Relaxed structures: R-3m Bi3Se4(0001) on P4/nmm BiOF(001)

5 cells of Bi3Se4(0001) on 6 of BiOF(001), with [10-10] along [100]; the film is strained by +3.4% and −0.5% in the plane and −2.2% along its normal. The learned potential PET-MAD placed the film on the substrate, for up to three pairs of terminations. DFT then relaxed up to 6 Å on each side of the interface, with the rest of the substrate held and the rest of the film rigid, and the same atoms of each slab alone.

The interface (51 Bi, 36 F, 36 O and 20 Se atoms), relaxed in r2SCAN+rVV10:
143
Lattice="-7.4578 0 0 -3.7289 -11.1867 0 0 0 43.2" pbc="T T F"
F -9.186 -11.014 7.092
F -5.457 -11.014 7.092
F -9.186 -7.285 7.092
F -5.457 -7.285 7.092
F -5.457 -3.556 7.092
F -1.728 -3.556 7.092
Bi -7.56 -9.441 7.916
Bi -3.831 -9.441 7.916
Bi -7.56 -5.712 7.916
Bi -3.831 -5.712 7.916
Bi -7.56 -1.983 7.916
Bi -3.831 -1.983 7.916
O -9.342 -9.34 9.225
O -5.614 -9.34 9.225
O -7.473 -7.48 9.224
O -3.744 -7.48 9.224
O -5.614 -5.611 9.225
O -1.885 -5.611 9.225
O -7.473 -3.751 9.224
O -3.744 -3.751 9.224
O -5.614 -1.882 9.225
O -1.885 -1.882 9.225
O -3.744 -0.022 9.224
O -0.016 -0.022 9.224
Bi -9.367 -7.518 10.512
Bi -5.639 -7.518 10.512
Bi -5.639 -3.789 10.512
Bi -1.91 -3.789 10.512
Bi -5.639 -0.06 10.512
Bi -1.91 -0.06 10.512
F -7.409 -9.249 11.386
F -3.68 -9.249 11.386
F -7.409 -5.52 11.386
F -3.68 -5.52 11.386
F -7.409 -1.791 11.386
F -3.68 -1.791 11.386
F -9.322 -7.458 13.266
F -5.593 -7.458 13.266
F -5.593 -3.729 13.266
F -1.864 -3.729 13.266
F -5.593 0 13.266
F -1.864 0 13.266
Bi -7.458 -9.322 14.116
Bi -3.729 -9.322 14.116
Bi -7.458 -5.593 14.116
Bi -3.729 -5.593 14.116
Bi -7.458 -1.864 14.116
Bi -3.729 -1.864 14.116
O -9.322 -9.322 15.413
O -5.593 -9.322 15.413
O -7.458 -7.458 15.413
O -3.729 -7.458 15.413
O -5.593 -5.593 15.413
O -1.864 -5.593 15.413
O -7.458 -3.729 15.413
O -3.729 -3.729 15.413
O -5.593 -1.864 15.413
O -1.864 -1.864 15.413
O -3.729 0 15.413
O 0 0 15.413
Bi -9.322 -7.458 16.71
Bi -5.593 -7.458 16.71
Bi -5.593 -3.729 16.71
Bi -1.864 -3.729 16.71
Bi -5.593 0 16.71
Bi -1.864 0 16.71
F -7.458 -9.322 17.56
F -3.729 -9.322 17.56
F -7.458 -5.593 17.56
F -3.729 -5.593 17.56
F -7.458 -1.864 17.56
F -3.729 -1.864 17.56
F -5.433 -7.462 19.458
F -9.503 -7.445 19.455
F -5.779 -3.737 19.456
F -1.709 -3.723 19.46
F -5.388 0 19.453
F -1.985 -0.002 19.457
Bi -7.447 -9.393 20.319
Bi -3.729 -9.252 20.323
Bi -3.724 -5.662 20.323
Bi -7.454 -5.522 20.323
Bi -7.457 -1.933 20.325
Bi -3.716 -1.794 20.32
O -9.315 -9.325 21.576
O -7.443 -7.463 21.58
O -3.737 -7.455 21.637
O -9.321 -5.599 21.626
O -5.594 -5.585 21.616
O -7.478 -3.73 21.638
O -3.713 -3.72 21.583
O -5.584 -1.859 21.573
O -3.683 0 21.637
O -0.008 0.001 21.592
O -5.586 -9.315 21.658
O -1.856 -1.865 21.666
Bi -5.516 -11.178 22.888
Bi -9.219 -7.513 22.924
Bi -5.665 -7.408 22.899
Bi -1.935 -3.768 22.894
Bi -5.49 -3.677 22.93
Bi -5.678 -0.005 22.941
F -3.575 -9.563 23.746
F -7.584 -9.08 23.734
F -7.454 -5.893 23.745
F -3.768 -5.289 23.75
F -3.886 -2.098 23.743
F -7.294 -1.619 23.753
Se -5.724 -8.864 26.331
Se -9.493 -6.637 26.349
Se -1.999 -2.159 26.333
Se -9.449 -11.102 26.377
Se -5.766 -4.376 26.352
Bi -6.99 -11.142 27.682
Bi -3.277 -8.891 27.673
Bi -7.014 -6.686 27.651
Bi -3.289 -4.41 27.657
Bi -7.008 -2.191 27.673
Se -4.425 -11.106 29.621
Se -8.145 -8.869 29.606
Se -4.431 -6.633 29.607
Se -8.16 -4.398 29.605
Se -4.416 -2.158 29.608
Bi -9.4 -11.138 31.188
Bi -5.671 -8.901 31.188
Bi -9.4 -6.664 31.188
Bi -5.671 -4.426 31.188
Bi -1.943 -2.189 31.188
Se -6.875 -11.138 32.783
Se -3.146 -8.9 32.783
Se -6.875 -6.663 32.783
Se -3.146 -4.426 32.783
Se -6.875 -2.188 32.783
Bi -4.334 -11.134 34.728
Bi -8.063 -8.897 34.728
Bi -4.334 -6.659 34.728
Bi -8.063 -4.422 34.728
Bi -4.334 -2.184 34.728
Se -9.294 -11.133 36.08
Se -5.565 -8.896 36.08
Se -9.294 -6.659 36.08
Se -5.565 -4.421 36.08
Se -1.837 -2.184 36.08

The strained slab of R-3m Bi3Se4(0001) alone (15 Bi and 20 Se atoms), relaxed in r2SCAN+rVV10:
35
Lattice="-7.4578 0 0 -3.7289 -11.1867 0 0 0 23.04" pbc="T T F"
Se -9.452 -11.09 6.659
Se -5.724 -8.853 6.659
Se -9.452 -6.616 6.659
Se -5.723 -4.379 6.659
Se -1.994 -2.141 6.658
Bi -6.981 -11.13 7.993
Bi -3.253 -8.892 7.993
Bi -6.981 -6.655 7.993
Bi -3.252 -4.417 7.993
Bi -6.981 -2.18 7.993
Se -4.406 -11.088 9.936
Se -8.135 -8.85 9.936
Se -4.406 -6.612 9.936
Se -8.135 -4.375 9.936
Se -4.406 -2.138 9.936
Bi -9.379 -11.112 11.517
Bi -5.65 -8.874 11.517
Bi -9.379 -6.637 11.517
Bi -5.65 -4.4 11.517
Bi -1.921 -2.162 11.517
Se -6.854 -11.111 13.113
Se -3.125 -8.874 13.113
Se -6.854 -6.636 13.113
Se -3.125 -4.399 13.113
Se -6.854 -2.162 13.113
Bi -4.313 -11.107 15.057
Bi -8.041 -8.87 15.057
Bi -4.312 -6.633 15.057
Bi -8.041 -4.395 15.057
Bi -4.313 -2.158 15.057
Se -9.273 -11.107 16.41
Se -5.544 -8.87 16.41
Se -9.273 -6.632 16.41
Se -5.544 -4.395 16.41
Se -1.815 -2.158 16.41
